Relaxed surfaces of SbSm2Si6N11 (P4bm)

Miller indices refer to the conventional cell with roughly a = 10.0 Å, c = 4.8 Å. A slab's termination, or an adsorbate's site, needn't be the most stable one. Unless it was free, the lattice is the bulk crystal's, which may come from another functional.

A (001) slab (66 N, 6 Sb, 36 Si and 12 Sm atoms), relaxed in r2SCAN with the first 52 atoms held:
120
Lattice="10.0515 0 0 0 10.0515 0 0 0 30.016" pbc="T T F"
Sb 0 0 12.309
Sb 5.026 5.026 12.309
Sm 3.178 1.848 12.582
Sm 8.204 3.178 12.582
Sm 1.848 6.874 12.582
Sm 6.874 8.204 12.582
N 5.026 0 12.85
Si 6.203 1.177 12.755
Si 1.177 3.849 12.755
N 0 5.026 12.85
Si 8.875 6.203 12.755
Si 3.849 8.875 12.755
N 7.726 0.765 13.434
N 0.765 2.325 13.434
N 5.79 2.701 13.434
N 2.701 4.261 13.434
N 7.351 5.79 13.434
N 4.261 7.351 13.434
N 9.287 7.726 13.434
N 2.325 9.287 13.434
Si 7.951 0.796 15.128
Si 0.796 2.1 15.128
Si 5.822 2.926 15.128
Si 2.926 4.23 15.128
Si 7.126 5.822 15.128
Si 4.23 7.126 15.128
Si 9.255 7.951 15.128
Si 2.1 9.255 15.128
N 1.782 0.786 15.725
N 9.266 1.782 15.725
N 4.24 3.244 15.725
N 6.808 4.24 15.725
N 3.244 5.812 15.725
N 5.812 6.808 15.725
N 0.786 8.269 15.725
N 8.269 9.266 15.725
N 6.586 1.56 15.937
N 1.56 3.466 15.937
N 8.492 6.586 15.937
N 3.466 8.492 15.937
Sb 0 0 17.161
Sb 5.026 5.026 17.161
Sm 3.178 1.848 17.434
Sm 8.204 3.178 17.434
Sm 1.848 6.874 17.434
Sm 6.874 8.204 17.434
Si 6.203 1.177 17.607
Si 1.177 3.849 17.607
Si 8.875 6.203 17.607
Si 3.849 8.875 17.607
N 5.026 0 17.702
N 0 5.026 17.702
N 9.944 4.938 7.592
N 5.133 9.964 7.592
Si 6.001 1.18 8.17
Si 1.179 4.027 8.201
Si 9.076 6.206 8.17
Si 3.847 9.053 8.201
Sm 8.277 3.315 8.543
Sm 6.8 8.341 8.543
N 7.574 0.71 8.556
N 5.806 2.757 8.565
N 2.677 4.448 8.613
N 7.503 5.735 8.556
N 9.272 7.783 8.565
N 2.348 9.474 8.613
N 0.489 2.578 8.653
N 4.537 7.604 8.653
Si 7.902 0.766 10.25
Si 2.957 4.264 10.239
Si 7.176 5.792 10.25
Si 2.069 9.29 10.239
Si 0.798 2.1 10.251
Si 5.802 2.946 10.251
Si 4.228 7.125 10.251
Si 9.275 7.971 10.251
N 7.011 4.149 10.715
N 8.067 9.175 10.715
N 9.208 1.771 10.81
N 5.869 6.797 10.81
N 1.705 0.785 10.949
N 4.3 3.34 10.934
N 3.321 5.81 10.949
N 0.726 8.366 10.934
N 6.539 1.542 11.066
N 1.6 3.448 11.103
N 8.538 6.568 11.066
N 3.426 8.474 11.103
N 7.722 0.692 18.292
N 0.739 2.321 18.3
N 5.891 2.739 18.252
N 2.704 4.286 18.277
N 7.356 5.718 18.292
N 4.287 7.347 18.3
N 9.187 7.765 18.252
N 2.322 9.312 18.277
Si 7.895 0.77 20
Si 0.743 2.156 20.009
Si 5.79 2.827 19.966
Si 2.962 4.041 19.97
Si 7.182 5.796 20
Si 4.283 7.182 20.009
Si 9.287 7.852 19.966
Si 2.064 9.067 19.97
N 4.095 2.792 20.362
N 0.931 7.818 20.362
N 1.563 0.604 20.636
N 9.208 1.806 20.648
N 6.473 4.295 20.608
N 3.463 5.63 20.636
N 5.87 6.832 20.648
N 8.604 9.32 20.608
N 6.387 1.326 20.666
N 1.447 3.581 20.699
N 8.69 6.352 20.666
N 3.578 8.607 20.699
Sm 4.311 0.642 21.257
Sm 0.715 5.667 21.257
Sb 9.918 0.248 21.862
Sb 5.159 5.274 21.862

A (110) slab (44 N, 4 Sb, 24 Si and 8 Sm atoms), relaxed in r2SCAN with the first 32 atoms held:
80
Lattice="4.852 0 0 0 14.215 0 0 0 29.675" pbc="T T F"
N 0.947 1.104 12.653
N 0.947 6.004 12.653
Si 2.641 0.922 12.789
Si 2.641 6.186 12.789
Si 0.268 10.661 12.948
N 3.238 7.812 13.022
N 3.238 13.511 13.022
N 3.45 10.661 13.49
N 0.947 9.292 13.734
N 0.947 12.03 13.734
Sm 0.095 3.554 13.897
Si 2.641 9.156 13.916
Si 2.641 12.167 13.916
N 3.238 1.816 14.133
N 3.238 5.292 14.133
Sb 4.674 0 14.838
Sb 4.674 7.108 14.838
N 3.238 8.923 15.542
N 3.238 12.399 15.542
Si 2.641 2.048 15.76
Si 2.641 5.059 15.76
Sm 0.095 10.661 15.778
N 0.947 2.185 15.941
N 0.947 4.923 15.941
N 3.45 3.554 16.185
N 3.238 0.704 16.653
Si 0.268 3.554 16.727
N 3.238 6.403 16.653
Si 2.641 8.03 16.886
Si 2.641 13.293 16.886
N 0.947 8.211 17.022
N 0.947 13.111 17.022
Sb 0.061 0.397 8.163
N 3.62 1.921 8.51
Sm 0.11 4.16 8.527
N 3.073 5.087 8.457
N 0.871 9.328 9.019
N 3.375 10.71 9.023
Si 2.483 9.194 9.12
Si 2.558 12.185 9.091
N 0.935 12.242 9.154
N 3.387 13.615 9.322
N 3.141 7.814 9.65
Si 0.207 10.737 9.593
Si 2.793 1.073 9.726
Si 2.634 6.105 9.704
N 1.083 1.002 9.923
N 0.919 5.989 9.943
Sm 0.101 7.985 11.157
N 3.498 1.306 11.288
Si 0.293 1.913 11.257
N 0.396 3.546 11.289
Si 0.256 5.215 11.301
N 3.447 5.758 11.297
N 0.221 10.766 11.283
Sm 0.199 13.254 11.467
Sm 0.199 6.147 18.208
N 0.221 3.658 18.392
N 3.498 8.413 18.388
Si 0.293 9.021 18.418
N 0.396 10.653 18.386
Si 0.256 12.323 18.374
N 3.447 12.866 18.378
Sm 0.101 0.878 18.518
N 0.919 13.096 19.732
N 1.083 8.109 19.752
Si 2.793 8.18 19.949
N 3.141 0.707 20.025
Si 2.634 13.213 19.971
Si 0.207 3.629 20.082
N 3.387 6.508 20.353
N 0.935 5.134 20.521
Si 2.483 2.087 20.555
Si 2.558 5.078 20.584
N 0.871 2.221 20.656
N 3.375 3.603 20.652
Sm 0.11 11.268 21.148
N 3.62 9.029 21.165
N 3.073 12.194 21.218
Sb 0.061 7.505 21.512

A (001) slab (66 N, 6 Sb, 36 Si and 12 Sm atoms), relaxed in r2SCAN with the first 52 atoms held:
120
Lattice="10.0515 0 0 0 10.0515 0 0 0 29.743" pbc="T T F"
Sb 0 0 12.309
Sb 5.026 5.026 12.309
Sm 3.178 1.848 12.582
Sm 8.204 3.178 12.582
Sm 1.848 6.874 12.582
Sm 6.874 8.204 12.582
N 5.026 0 12.85
Si 6.203 1.177 12.755
Si 1.177 3.849 12.755
N 0 5.026 12.85
Si 8.875 6.203 12.755
Si 3.849 8.875 12.755
N 7.726 0.765 13.434
N 0.765 2.325 13.434
N 5.79 2.701 13.434
N 2.701 4.261 13.434
N 7.351 5.79 13.434
N 4.261 7.351 13.434
N 9.287 7.726 13.434
N 2.325 9.287 13.434
Si 7.951 0.796 15.128
Si 0.796 2.1 15.128
Si 5.822 2.926 15.128
Si 2.926 4.23 15.128
Si 7.126 5.822 15.128
Si 4.23 7.126 15.128
Si 9.255 7.951 15.128
Si 2.1 9.255 15.128
N 1.782 0.786 15.725
N 9.266 1.782 15.725
N 4.24 3.244 15.725
N 6.808 4.24 15.725
N 3.244 5.812 15.725
N 5.812 6.808 15.725
N 0.786 8.269 15.725
N 8.269 9.266 15.725
N 6.586 1.56 15.937
N 1.56 3.466 15.937
N 8.492 6.586 15.937
N 3.466 8.492 15.937
Sb 0 0 17.161
Sb 5.026 5.026 17.161
Sm 3.178 1.848 17.434
Sm 8.204 3.178 17.434
Sm 1.848 6.874 17.434
Sm 6.874 8.204 17.434
Si 6.203 1.177 17.607
Si 1.177 3.849 17.607
Si 8.875 6.203 17.607
Si 3.849 8.875 17.607
N 5.026 0 17.702
N 0 5.026 17.702
N 5.026 0 7.565
N 0 5.026 7.565
Si 6.248 1.222 7.714
Si 1.222 3.804 7.714
Si 8.83 6.248 7.714
Si 3.804 8.83 7.714
Sm 3.288 1.738 8.411
Sm 8.314 3.288 8.411
Sm 1.738 6.764 8.411
Sm 6.764 8.314 8.411
N 7.57 0.57 8.58
N 0.57 2.482 8.58
N 5.596 2.544 8.58
N 2.544 4.456 8.58
N 7.508 5.596 8.58
N 4.456 7.508 8.58
N 9.481 7.57 8.58
N 2.482 9.481 8.58
Si 7.893 0.726 10.236
Si 0.726 2.159 10.236
Si 5.752 2.867 10.236
Si 2.867 4.299 10.236
Si 7.184 5.752 10.236
Si 4.299 7.184 10.236
Si 9.325 7.893 10.236
Si 2.159 9.325 10.236
N 1.808 0.875 10.771
N 9.176 1.808 10.771
N 4.151 3.217 10.771
N 6.834 4.151 10.771
N 3.217 5.901 10.771
N 5.901 6.834 10.771
N 0.875 8.243 10.771
N 8.243 9.176 10.771
N 6.546 1.52 11.069
N 1.52 3.506 11.069
N 8.532 6.546 11.069
N 3.506 8.532 11.069
N 7.741 0.719 18.237
N 0.719 2.311 18.237
N 5.745 2.715 18.237
N 2.715 4.306 18.237
N 7.336 5.745 18.237
N 4.306 7.336 18.237
N 9.332 7.741 18.237
N 2.311 9.332 18.237
Si 7.892 0.784 19.981
Si 0.784 2.159 19.981
Si 5.809 2.866 19.981
Si 2.866 4.242 19.981
Si 7.185 5.809 19.981
Si 4.242 7.185 19.981
Si 9.268 7.892 19.981
Si 2.159 9.268 19.981
N 1.617 0.754 20.564
N 6.535 1.509 20.647
N 9.298 1.617 20.564
N 4.272 3.409 20.564
N 1.509 3.517 20.647
N 6.643 4.272 20.564
N 3.409 5.78 20.564
N 8.542 6.535 20.647
N 5.78 6.643 20.564
N 0.754 8.434 20.564
N 3.517 8.542 20.647
N 8.434 9.298 20.564
Sb 0 0 21.836
Sb 5.026 5.026 21.836

A (201) slab (66 N, 6 Sb, 36 Si and 12 Sm atoms), relaxed in r2SCAN with the first 40 atoms held:
120
Lattice="10.0515 0 0 0 13.9714 0 0 0 25.5469" pbc="T T F"
N 3.244 5.939 11.221
N 1.782 12.925 11.221
Sm 3.178 0.904 11.712
N 5.79 2.109 11.733
Sm 1.848 7.89 11.712
N 9.287 9.095 11.733
Si 2.926 4.386 11.89
Si 2.1 11.372 11.89
N 0.765 1.839 11.994
N 4.261 8.825 11.994
Si 6.203 0.542 12.303
N 6.808 4.808 12.312
Si 8.875 7.528 12.303
N 8.269 11.794 12.312
Si 5.822 3.448 12.795
Sb 5.026 6.371 12.799
Si 9.255 10.434 12.795
Sb 0 13.356 12.799
N 4.24 4.092 13.004
N 1.56 4.399 13.002
N 0.786 11.077 13.004
N 3.466 11.384 13.002
N 7.726 0.717 13.078
N 7.351 7.702 13.078
N 0 6.746 13.188
N 5.026 13.732 13.188
Si 0.796 2.854 13.369
Si 4.23 9.84 13.369
Si 1.177 5.834 13.938
Si 3.849 12.82 13.938
N 9.266 3.04 14.019
N 5.812 10.026 14.019
N 2.701 6.602 14.14
N 2.325 13.588 14.14
Si 7.951 1.916 14.274
N 6.586 3.027 14.326
Sm 8.204 5.231 14.279
Si 7.126 8.902 14.274
N 8.492 10.013 14.326
Sm 6.874 12.217 14.279
N 3.2 2.676 7.773
Sb 5.184 3.411 7.843
N 1.826 9.662 7.773
Sb 9.893 10.396 7.843
N 9.653 5.718 8.244
N 5.424 12.704 8.244
Sm 2.014 4.632 8.63
N 4.182 5.252 8.619
Sm 3.012 11.617 8.63
N 0.844 12.237 8.619
N 6.198 1.673 8.665
N 8.88 8.659 8.665
Si 2.896 1.416 8.78
Si 2.13 8.402 8.78
Si 8.936 4.526 9.096
Si 6.141 11.512 9.096
Si 5.557 0.173 9.175
Si 9.521 7.159 9.175
N 1.384 1.033 9.469
N 3.642 8.019 9.469
N 3.9 0.369 9.582
N 9.888 3.28 9.603
N 7.368 4.362 9.608
N 1.125 7.354 9.582
N 5.189 10.266 9.603
N 7.709 11.348 9.608
Si 4.295 6.39 9.849
Si 0.731 13.376 9.849
Sm 7.759 1.97 10.288
Sm 7.319 8.956 10.288
Si 0.997 2.435 10.449
Si 4.029 9.421 10.449
N 2.526 3.263 10.638
N 2.5 10.249 10.638
N 5.787 6.675 10.66
N 8.548 6.69 10.739
N 6.529 13.675 10.739
N 9.29 13.661 10.66
Si 7.12 5.588 10.763
Si 7.957 12.574 10.763
N 1.842 2.35 14.748
N 3.184 9.336 14.748
Sm 3.285 4.422 15.095
Sm 1.74 11.408 15.095
Si 2.078 0.734 15.364
Si 2.947 7.719 15.364
N 0.658 5.235 15.496
N 5.586 5.316 15.5
N 4.368 12.221 15.496
N 9.492 12.302 15.5
N 8.138 0.998 15.758
N 6.939 7.984 15.758
Si 6.233 3.8 15.902
Si 8.844 10.786 15.902
N 0.776 0.602 16.437
Si 5.76 6.808 16.355
N 4.25 7.588 16.437
Si 9.317 13.793 16.355
N 3.489 0.694 16.536
Sb 0.638 2.792 16.509
N 1.537 7.68 16.536
Sb 4.388 9.778 16.509
Si 0.457 6.404 16.642
Si 4.569 13.39 16.642
N 7.722 4.076 16.797
N 7.356 11.062 16.797
N 5.358 2.715 16.908
N 9.72 9.7 16.908
Si 3.792 2.267 17.114
Si 1.234 9.253 17.114
N 2.546 3.306 17.261
N 2.48 10.291 17.261
Si 7.832 5.548 17.572
Si 7.245 12.534 17.572
Sm 7.317 1.614 17.704
N 9.269 6.439 17.733
Sm 7.76 8.599 17.704
N 5.808 13.425 17.733
N 6.555 6.544 17.911
N 8.523 13.53 17.911
